Relaxed structures: F-43m GaN(110) on P21/c Pb2O3(100)

3 cells of GaN(110) on 1 of Pb2O3(100), with [1-1-2] along [010]; the film is strained by +2.8% and +0.4% in the plane and −0.7% along its normal. The learned potential PET-MAD placed the film on the substrate, for up to three pairs of terminations. DFT then relaxed up to 6 Å on each side of the interface, with the rest of the substrate held and the rest of the film rigid, and the same atoms of each slab alone.

The interface (36 Ga, 36 N, 48 O and 32 Pb atoms), relaxed in r2SCAN+rVV10:
152
Lattice="5.6587 0 0 0 7.8235 0 0 0 60.48" pbc="T T F"
Pb 4.217 3.003 7.621
Pb 4.272 6.915 7.62
O 0.538 3.888 7.735
O 2.291 7.802 7.731
O 5.07 1.151 8.834
O 3.422 5.063 8.834
Pb 1.425 0.432 9.516
Pb 1.407 4.344 9.517
O 2.553 2.39 9.678
O 0.28 6.3 9.684
O 5.293 3.634 10.761
O 3.198 7.547 10.76
Pb 4.268 1.659 10.855
Pb 4.219 5.57 10.855
O 0.564 0.9 11.468
O 2.264 4.809 11.469
O 3.547 2.048 12.797
O 4.94 5.96 12.797
Pb 1.359 2.694 12.926
Pb 1.47 6.606 12.926
Pb 4.188 0.368 14.473
Pb 4.3 4.28 14.473
O 0.718 1.014 14.601
O 2.111 4.926 14.601
O 3.346 2.185 15.846
O 5.142 6.097 15.846
Pb 1.439 1.354 16.558
Pb 1.39 5.266 16.558
O 0.381 3.303 16.714
O 2.448 7.215 16.714
O 5.278 0.712 17.644
O 3.211 4.623 17.644
Pb 4.219 2.66 17.8
Pb 4.269 6.572 17.8
O 2.313 1.829 18.512
O 0.516 5.741 18.512
O 4.94 3 19.756
O 3.547 6.912 19.756
Pb 1.47 3.647 19.885
Pb 1.359 7.558 19.885
Pb 4.3 1.32 21.432
Pb 4.188 5.232 21.432
O 2.111 1.966 21.56
O 0.718 5.878 21.56
O 5.142 3.138 22.804
O 3.346 7.049 22.804
Pb 1.39 2.307 23.517
Pb 1.439 6.218 23.517
O 0.381 0.343 23.673
O 2.448 4.255 23.673
O 3.211 1.664 24.603
O 5.278 5.576 24.603
Pb 4.269 3.613 24.759
Pb 4.219 7.524 24.759
O 0.516 2.781 25.471
O 2.313 6.693 25.471
O 4.94 0.041 26.715
O 3.547 3.953 26.715
Pb 1.47 0.687 26.844
Pb 1.359 4.599 26.844
Pb 4.188 2.272 28.391
Pb 4.3 6.184 28.391
O 0.718 2.919 28.519
O 2.111 6.83 28.519
O 5.139 0.222 29.733
O 3.431 3.996 29.823
Pb 1.333 7.193 30.414
Pb 1.483 3.269 30.481
O 2.419 1.277 30.613
O 0.412 5.191 30.723
O 3.283 6.484 31.268
Pb 4.14 0.614 31.742
O 5.315 2.569 31.721
Pb 4.288 4.519 31.853
O 2.388 3.647 32.44
O 0.418 7.725 32.382
Pb 1.749 5.807 33.433
O 3.05 0.448 33.676
O 5.108 5.21 33.729
Pb 0.989 1.555 33.788
N 5.504 0.016 35.466
Ga 3.735 0.777 35.463
Ga 5.385 5.9 35.527
N 3.601 2.659 35.557
N 1.564 5.209 35.652
Ga 1.923 3.384 35.826
N 2.651 0.049 37.001
Ga 0.772 0.648 37.054
N 0.735 2.612 37.122
Ga 4.551 3.296 37.074
N 4.457 5.255 37.082
Ga 2.621 5.942 37.099
N 5.458 0.032 38.645
Ga 3.59 0.696 38.621
N 3.574 2.651 38.674
Ga 1.708 3.293 38.71
N 1.667 5.255 38.675
Ga 5.459 5.903 38.655
N 2.627 0.042 40.208
Ga 0.753 0.679 40.224
N 0.729 2.638 40.245
Ga 4.525 3.295 40.238
N 4.504 5.253 40.229
Ga 2.639 5.909 40.235
N 5.451 0.037 41.802
Ga 3.581 0.687 41.802
N 3.565 2.645 41.802
Ga 1.695 3.295 41.802
N 1.679 5.253 41.802
Ga 5.467 5.902 41.802
N 2.622 0.037 43.38
Ga 0.752 0.687 43.38
N 0.736 2.645 43.38
Ga 4.524 3.295 43.38
N 4.508 5.253 43.38
Ga 2.638 5.902 43.38
N 5.451 0.037 44.958
Ga 3.581 0.687 44.958
N 3.565 2.645 44.958
Ga 1.695 3.295 44.958
N 1.679 5.253 44.958
Ga 5.467 5.902 44.958
N 2.622 0.037 46.536
Ga 0.752 0.687 46.536
N 0.736 2.645 46.536
Ga 4.524 3.295 46.536
N 4.508 5.253 46.536
Ga 2.638 5.902 46.536
N 5.451 0.037 48.114
Ga 3.581 0.687 48.114
N 3.565 2.645 48.114
Ga 1.695 3.295 48.114
N 1.679 5.253 48.114
Ga 5.467 5.902 48.114
N 2.63 0.044 49.691
Ga 0.76 0.692 49.663
N 0.744 2.652 49.691
Ga 4.533 3.3 49.663
N 4.516 5.26 49.691
Ga 2.647 5.908 49.663
N 5.443 0.034 51.27
Ga 3.597 0.7 51.31
N 3.557 2.642 51.27
Ga 1.711 3.307 51.31
N 1.671 5.25 51.27
Ga 5.483 5.915 51.31
Ga 0.943 0.814 52.603
Ga 4.715 3.421 52.603
Ga 2.829 6.029 52.603
N 2.598 0.024 52.825
N 0.712 2.632 52.825
N 4.485 5.24 52.825

The strained slab of F-43m GaN(110) alone (36 Ga and 36 N atoms), relaxed in r2SCAN+rVV10:
72
Lattice="5.6587 0 0 0 7.8235 0 0 0 30.72" pbc="T T F"
N 5.411 0.016 6.705
N 3.524 2.624 6.705
N 1.638 5.232 6.705
Ga 3.751 0.804 6.921
Ga 1.865 3.412 6.921
Ga 5.638 6.02 6.921
Ga 0.747 0.69 8.224
Ga 4.519 3.298 8.224
Ga 2.633 5.906 8.224
N 2.592 0.025 8.261
N 0.706 2.632 8.261
N 4.478 5.24 8.261
N 5.437 0.036 9.845
N 3.551 2.644 9.845
N 1.665 5.252 9.845
Ga 3.568 0.685 9.864
Ga 1.682 3.293 9.864
Ga 5.455 5.901 9.864
N 2.6 0.033 11.421
Ga 0.732 0.683 11.414
N 0.714 2.641 11.421
Ga 4.504 3.29 11.414
N 4.486 5.249 11.421
Ga 2.618 5.898 11.414
N 5.432 0.037 12.99
Ga 3.562 0.686 12.991
N 3.546 2.645 12.99
Ga 1.676 3.294 12.991
N 1.66 5.252 12.99
Ga 5.448 5.902 12.991
N 2.603 0.037 14.568
Ga 0.733 0.686 14.568
N 0.717 2.645 14.568
Ga 4.505 3.294 14.568
N 4.489 5.252 14.568
Ga 2.619 5.902 14.568
N 5.432 0.037 16.146
Ga 3.562 0.686 16.146
N 3.546 2.645 16.146
Ga 1.676 3.294 16.146
N 1.66 5.252 16.146
Ga 5.448 5.902 16.146
N 2.603 0.037 17.724
Ga 0.733 0.686 17.724
N 0.717 2.645 17.724
Ga 4.505 3.294 17.724
N 4.489 5.252 17.724
Ga 2.619 5.902 17.724
N 5.432 0.037 19.302
Ga 3.562 0.686 19.302
N 3.546 2.645 19.302
Ga 1.676 3.294 19.302
N 1.66 5.252 19.302
Ga 5.448 5.902 19.302
N 2.611 0.043 20.879
Ga 0.741 0.692 20.852
N 0.725 2.651 20.879
Ga 4.514 3.3 20.852
N 4.497 5.259 20.879
Ga 2.627 5.907 20.852
N 5.424 0.034 22.459
Ga 3.578 0.699 22.498
N 3.538 2.641 22.459
Ga 1.692 3.307 22.498
N 1.652 5.249 22.459
Ga 5.464 5.914 22.498
Ga 0.924 0.813 23.791
Ga 4.696 3.421 23.791
Ga 2.81 6.029 23.791
N 2.579 0.023 24.013
N 0.693 2.631 24.013
N 4.465 5.239 24.013
